Relaxed structures: amorphous As41Te40.1S18.9

A learned potential made each cell by melting and quenching, and set its density. DFT then relaxed only the atoms.

A cell of the glass (As32S15Te32), relaxed in r2SCAN-D3:
79
Lattice="13.4301 0 0 0 13.4301 0 0 0 13.4301" pbc="T T T"
Te 13.184 1.63 0.179
As 11.477 6.335 0.181
As 4.165 10.508 0.325
As 4.362 8.04 0.477
Te 0.309 10.833 0.485
S 7.564 10.593 0.948
Te 10.256 4.207 1.04
S 7.783 1.109 1.126
As 10.661 12.677 1.266
S 0.499 4.931 1.376
As 12.454 3.304 2.211
As 6.605 5.165 2.226
S 7.488 7.262 2.267
Te 10.575 8.945 2.285
As 3.398 13.152 2.572
As 8.76 13.285 2.732
As 13.001 9.875 2.884
S 0.668 7.898 2.99
Te 2.914 2.23 3.193
Te 4.228 5.535 3.301
As 6.089 8.687 3.341
S 5.374 12.889 3.603
Te 10.416 1.568 3.921
Te 7.877 3.93 4.234
Te 13.015 0.138 4.255
S 11.806 5.332 4.274
Te 2.029 11.843 4.382
As 9.592 6.05 4.514
As 7.585 10.303 4.53
As 13.121 7.122 4.867
Te 9.923 9.191 4.98
As 5.274 7.147 5.105
As 4.57 2.461 5.207
S 3.665 8.703 5.329
Te 1.608 5.287 5.674
As 4.801 0.02 5.757
Te 7.273 0.614 6.497
As 13.316 10.182 6.46
Te 12.039 12.438 6.563
As 6.341 10.328 6.678
Te 12.042 3.049 6.826
S 9.518 6.071 6.796
As 2.549 8.184 7.225
As 8.737 3.969 7.288
Te 3.192 3.313 7.419
As 13.298 5.27 7.726
As 6.867 8.073 7.713
S 6.571 4.385 7.826
Te 2.125 10.815 7.829
Te 2.149 0.723 8.028
Te 7.952 11.851 8.053
Te 11.942 8.899 8.305
Te 4.49 7.648 8.926
Te 11.277 1.694 9.072
S 1.277 4.616 9.222
S 8.024 8.924 9.489
As 9.868 3.892 9.583
Te 4.645 10.945 9.84
As 6.624 5.038 10.017
Te 9.586 7.077 10.01
Te 12.073 10.6 10.454
Te 1.287 1.04 10.596
Te 5.344 0.108 10.685
Te 4.184 4.455 10.91
Te 7.936 3.051 11.091
As 1.932 8.488 11.19
Te 12.644 5.44 11.373
As 2.784 10.761 11.737
S 8.989 12.519 11.774
As 3.324 0.498 12.228
S 5.87 8.055 12.203
As 13.106 8.927 12.195
As 6.317 10.315 12.484
Te 9.045 7.047 12.717
As 0.898 3.938 12.832
As 9.547 0.841 13.08
Te 4.398 2.802 13.063
S 2.416 7.342 13.073
As 9.592 10.892 13.306

A cell of the glass (As32S15Te31), relaxed in r2SCAN-D3:
78
Lattice="13.3618 0 0 0 13.3618 0 0 0 13.3618" pbc="T T T"
As 1.281 2.774 0.104
Te 3.17 12.63 0.292
As 11.009 5.453 0.355
Te 9.612 7.694 0.841
As 9.393 2.325 1.112
S 1.356 4.785 1.06
Te 4.327 7.166 1.25
S 7.117 10.603 1.332
S 7.647 6.688 1.791
S 5.892 3.192 1.874
As 5.803 0.946 2.01
Te 0.339 13.027 2.215
Te 11.547 3.078 2.459
As 2.891 8.879 2.661
Te 0.632 7.561 2.803
S 11.36 10.272 2.85
As 5.548 10.892 2.932
Te 2.541 1.085 3.195
S 7.632 0.616 3.365
As 8.485 5.249 3.355
As 9.496 9.317 3.756
Te 11.757 0.721 3.906
As 1.348 3.348 3.866
As 5.139 3.208 4.052
S 3.297 4.506 4.114
S 6.016 9.002 4.132
As 7.188 12.057 4.435
Te 10.294 6.87 4.539
As 4.06 8.004 4.708
As 12.296 10.941 4.78
Te 6.606 5.336 5.181
Te 0.24 8.557 5.307
As 3.126 11.565 5.334
Te 9.591 2.624 6.079
Te 10.072 10.39 6.098
As 0.766 2.854 6.234
Te 5.353 12.707 6.236
As 2.949 1.736 6.472
As 3.343 9.461 6.617
Te 8.285 7.338 6.775
Te 1.691 12.897 7.106
Te 1.22 5.21 7.208
Te 11.845 5.488 7.401
Te 7.333 1.999 7.543
As 5.569 9.955 7.676
As 11.322 2.993 8.057
Te 5.844 7.28 8.427
Te 0.642 9.527 8.438
Te 4.167 2.628 8.63
S 11.745 8.714 8.925
As 7.987 4.081 9.041
Te 10.816 12.371 9.605
Te 4.373 11.232 9.669
S 9.951 3.237 9.829
Te 2.208 7.771 9.822
Te 0.452 1.7 9.955
As 10.261 9.834 10.155
As 2.96 1.269 10.587
S 0.027 5.289 10.972
Te 7.015 7.294 10.954
Te 6.663 3.142 11.101
As 8.905 0.049 11.248
As 3.888 9.213 11.259
As 3.533 5.115 11.371
Te 13.296 11.687 11.406
As 11.469 6.45 11.464
S 8.03 11.345 11.559
As 12.836 3.26 11.804
As 5.842 5.365 12.277
As 3.474 2.843 12.411
As 11.392 10.085 12.37
S 12.494 8.114 12.645
Te 2.016 10.292 12.879
As 6.152 11.681 12.908
Te 10.725 0.493 13.092
S 9.308 4.149 13.112
As 2.292 6.41 13.098
S 6.663 0.518 13.265

A cell of the glass (As34S15Te33), relaxed in r2SCAN-D3:
82
Lattice="13.5917 0 0 0 13.5917 0 0 0 13.5917" pbc="T T T"
As 9.225 4.986 0.177
S 7.096 5.782 0.17
S 12.831 13.501 0.301
Te 2.592 3.153 0.412
S 10.476 8.208 0.432
Te 3.77 5.712 0.481
As 2.399 11.139 0.694
As 0.066 10.315 1.204
As 12.225 3.909 1.606
As 0.265 6.902 1.667
Te 5.176 0.101 1.892
Te 2.035 13.419 1.853
S 10.388 11.38 2.053
Te 7.972 0.729 2.177
Te 4.056 9.71 2.193
As 12.503 12.311 2.27
As 6.863 3.075 2.467
As 10.723 9.152 2.509
Te 0.901 3.109 2.604
As 8.88 4.461 2.675
As 11.837 6.072 2.797
S 0.541 8.829 2.836
Te 10.602 2.524 3.106
Te 8.253 8.437 3.157
Te 5.778 6.239 3.575
Te 3.089 5.64 4.186
As 6.723 11.419 4.21
As 4.234 11.159 4.413
Te 4.06 1.533 4.986
As 7.143 0.071 5.241
Te 12.979 5.752 5.15
As 1.982 13.492 5.18
S 9.421 13.204 5.396
Te 0.223 1.815 5.585
Te 8.722 7.291 5.847
Te 7.545 3.536 6.049
As 6.42 5.961 6.073
As 1.884 8.27 6.065
Te 3.362 3.912 6.244
As 9.64 11.108 6.173
Te 11.841 7.995 6.281
Te 4.248 9.391 6.379
As 7.21 10.675 6.55
Te 0.16 10.139 6.8
As 10.545 2.246 7.072
Te 12.303 0.193 7.329
S 6.631 12.732 7.308
Te 2.297 12.479 7.737
S 2.035 7.055 8.039
Te 11.925 4.104 8.348
As 7.63 3.78 8.658
Te 9.821 11.861 8.714
Te 8.952 6.146 8.855
S 4.944 1.693 9.021
As 9.21 1.916 9.138
S 1.467 2.427 9.06
As 0.263 7.877 9.19
As 6.601 7.415 9.302
As 0.781 0.278 9.401
Te 10.623 9.415 9.754
As 4.965 13.19 9.957
Te 3.625 10.006 10.118
Te 5.285 5.359 10.27
As 3.292 2.493 10.383
As 10.741 3.284 10.581
Te 0.298 5.676 10.77
S 0.192 11.217 10.863
As 1.324 9.238 11.103
S 12.127 1.602 11.318
Te 7.175 8.747 11.5
Te 2.913 0.15 11.591
Te 6.914 0.009 11.713
As 3.548 6.765 11.653
S 10.287 12.205 11.764
As 11.838 10.539 11.869
S 11.913 6.141 12.048
As 4.701 8.896 12.276
S 8.467 3.085 12.831
As 10.859 0.494 12.895
As 12.627 7.963 13.287
As 6.364 3.638 13.582
Te 5.904 11.819 13.573

A cell of the glass (As32S15Te31), relaxed in r2SCAN-D3:
78
Lattice="13.3618 0 0 0 13.3618 0 0 0 13.3618" pbc="T T T"
S 12.265 3.282 0.018
As 10.035 10.564 0.049
As 2.448 11.183 0.124
As 5.336 1.353 0.486
As 10.786 4.932 0.501
As 0.904 8.093 0.625
Te 4.805 10.632 1.144
Te 4.253 4.532 1.341
As 6.585 3.328 1.398
As 10.676 0.301 1.463
S 11 9.191 1.616
As 13.105 10.055 1.764
Te 13.305 0.315 1.91
S 2.629 7.395 1.917
Te 12.447 5.838 2.33
Te 7.79 12.839 2.453
Te 8.588 6.22 2.987
As 3.848 9.015 3.046
Te 10.162 2.193 3.172
S 5.5 7.453 3.232
As 12.822 2.448 3.366
As 5.589 0.649 3.519
S 6.385 2.781 3.598
As 7.482 8.501 3.759
Te 0.566 9.138 4.069
As 2.302 3.36 4.187
As 10.818 6.791 4.199
Te 10.036 11.09 4.26
Te 2.481 12.921 4.653
S 0.976 5.097 4.839
As 4.265 4.636 5.238
S 12.871 1.614 5.489
S 6.045 0.529 5.727
Te 5.207 10.263 5.723
As 11.042 4.868 5.84
As 1.69 1.728 5.995
Te 12.295 10.268 5.976
As 2.485 6.151 6.181
Te 8.051 7.999 6.335
As 4.339 12.62 6.491
Te 8.589 4.638 6.763
Te 9.209 11.888 6.751
Te 9.115 1.834 6.993
S 4.934 3.45 7.074
Te 1.362 9.091 7.448
As 7.25 10.256 7.405
Te 12.015 6.537 7.648
Te 0.287 12.693 8.084
As 1.917 4.784 8.165
As 4.753 6.941 8.331
As 4.246 4.563 8.877
Te 12.393 2.991 9.234
As 10.191 1.555 9.387
As 0.632 10.502 9.495
Te 10.13 5.842 9.622
S 11.824 9.725 9.594
As 1.399 6.555 9.802
Te 6.819 7.377 9.905
S 3.33 7.75 9.887
Te 6.649 1.094 9.959
Te 0.698 1.08 10.254
As 8.502 3.086 10.317
As 11.034 11.72 10.339
Te 5.334 10.641 10.429
S 8.88 11.143 10.607
Te 3.397 12.396 11.379
Te 4.738 2.432 11.463
As 9.48 9.004 11.541
As 5.411 8.451 11.932
Te 1.897 5.013 11.979
Te 11.515 6.699 11.971
As 4.444 5.232 12.215
S 1.921 9.29 12.386
S 9.001 2.9 12.51
S 11.875 11.589 12.508
As 10.893 1.631 12.612
Te 7.197 13.095 13.028
Te 7.628 8.357 13.345

A cell of the glass (As32S15Te32), relaxed in r2SCAN-D3:
79
Lattice="13.4301 0 0 0 13.4301 0 0 0 13.4301" pbc="T T T"
Te 3.55 12.078 0.001
As 3.876 3.918 0.126
Te 3.511 7.573 0.109
S 8.077 10.322 0.253
S 2.338 2.222 0.531
Te 11.129 2.787 0.578
As 2.025 5.475 0.67
Te 7.974 6.6 0.774
As 1.098 11.45 0.824
S 7.33 13.271 0.869
Te 11.278 0.139 1.387
As 0.557 8.227 2.043
Te 8.187 2.997 2.077
As 11.655 9.096 2.379
S 5.689 9.366 2.57
As 3.905 8.048 2.843
Te 4.964 0.032 2.905
As 5.663 2.657 2.903
As 1.488 10.351 3.019
Te 12.755 3.387 3.113
As 9.271 0.027 3.166
As 2.536 5.42 3.249
S 4.743 5.971 3.181
Te 11.41 5.808 3.463
As 12.59 11.121 3.521
S 9.382 11.182 3.542
Te 8.444 7.111 3.662
S 2.926 3.356 4.03
As 6.609 8.887 4.58
As 7.509 11.197 4.805
Te 0.915 0.649 4.952
Te 3.516 13.237 5.247
As 1.054 3.261 5.378
Te 10.27 0.718 5.501
Te 6.262 2.725 5.472
Te 8.988 3.14 5.483
Te 3.329 8.588 5.782
Te 12.175 9.75 5.757
As 11.502 5.645 6.086
Te 0.412 7.136 6.269
Te 9.395 7.181 6.731
Te 5.593 5.592 7.088
As 0.768 10.749 7.18
Te 8.101 10.811 7.342
As 12.797 12.813 7.484
As 7.225 13.251 7.55
S 12.548 2.638 7.8
Te 1.751 5.26 7.97
As 8.015 5.283 8.018
Te 4.726 8.147 8.113
As 0.728 1.232 8.507
Te 3.381 12.077 8.909
S 4.975 1.909 8.957
S 11.665 11.721 9.195
Te 8.868 0.908 9.299
As 12.717 4.836 9.446
S 12.058 8.373 9.439
As 13.329 10.241 9.536
As 5.677 13.271 9.505
Te 2.505 7.473 9.778
As 7.744 5.98 10.386
As 12.769 1.498 10.486
Te 8.382 8.453 10.502
As 5.775 3.207 10.682
As 13.126 6.987 10.891
S 0.186 3.571 11.062
Te 9.943 4.546 11.095
Te 3.562 10.417 11.079
Te 9.256 12.314 11.125
S 3.771 4.154 11.304
S 0.402 0.232 12.133
As 2.513 0.965 12.135
S 5.798 1.731 12.371
As 7.022 11.928 12.487
Te 11.061 6.682 12.594
As 6.977 8.582 12.782
As 7.961 1.71 13.196
As 0.773 9.225 13.178
Te 11.591 9.893 13.3

A cell of the glass (As34S15Te33), relaxed in r2SCAN-D3:
82
Lattice="13.5917 0 0 0 13.5917 0 0 0 13.5917" pbc="T T T"
As 7.08 6.607 0.116
Te 6.103 12.801 0.446
As 9.49 9.822 0.494
Te 4.223 2.437 0.581
As 0.434 2.031 1.012
As 9.35 1.808 1.076
Te 13.561 4.991 1.1
As 9.608 4.369 1.174
Te 12.141 10.054 1.404
As 5.523 10.403 1.364
As 9.257 12.032 1.738
Te 5.015 6.668 1.753
Te 8.778 7.705 1.822
Te 0.072 13.133 1.871
S 7.351 2.311 2.139
Te 3.021 10.665 2.208
As 11.671 3.993 2.603
As 6.213 0.476 2.818
Te 0.028 8.274 2.878
Te 3.281 2.924 3.211
As 11.023 11.537 3.463
Te 7.876 12.335 3.908
As 4.011 12.339 3.959
Te 2.096 0.581 4.14
S 11.473 5.702 4.069
S 9.907 9.709 4.24
As 9.715 2.57 4.594
Te 7.801 5.774 4.59
Te 4.736 8.886 4.766
S 0.337 11.306 4.888
As 6.374 3.599 5.009
As 0.108 9.216 5.357
As 10.054 4.837 5.597
S 7.898 2.101 5.828
As 11.53 1.375 5.901
As 3.47 10.919 5.928
Te 11.137 8.817 6.137
Te 1.811 6.038 6.225
S 12.656 3.109 6.855
Te 3.71 2.53 7.135
As 5.272 7.839 7.076
As 5.525 4.378 7.201
S 5.195 11.694 7.221
As 10.791 12.031 7.285
Te 0.916 12.682 7.429
As 2.849 8.031 7.544
S 8.564 11.818 7.527
S 10.461 0.662 7.738
Te 8.259 9.446 7.827
As 1.84 4.16 8.031
S 8.635 6.415 8.333
As 7.519 3.474 8.46
As 5.603 9.928 8.548
Te 0.269 10.227 8.61
Te 11.585 3.534 8.993
Te 6.725 1.078 9.145
Te 11.061 6.22 9.143
S 1.366 0.56 9.368
As 11.645 11.363 9.606
S 2.549 7.387 9.665
As 3.204 5.218 9.856
Te 10.04 9.434 10.158
As 3.29 13.287 10.222
S 7.021 4.283 10.539
As 8.009 6.308 10.511
S 6.109 7.549 10.473
Te 4.587 1.945 10.709
Te 6.563 11.731 10.952
Te 13.399 7.087 11.375
Te 1.207 4.561 11.529
Te 9.147 12.605 11.518
Te 0.408 11.871 11.82
Te 8.597 1.671 12.129
As 6.844 8.721 12.291
As 2.588 13.057 12.64
S 10.482 4.881 12.73
As 4.644 9.726 12.741
Te 12.07 1.802 12.834
As 2.075 1.919 12.806
As 12.098 12.818 13.331
As 11.813 6.574 13.42
Te 3.261 7.566 13.466
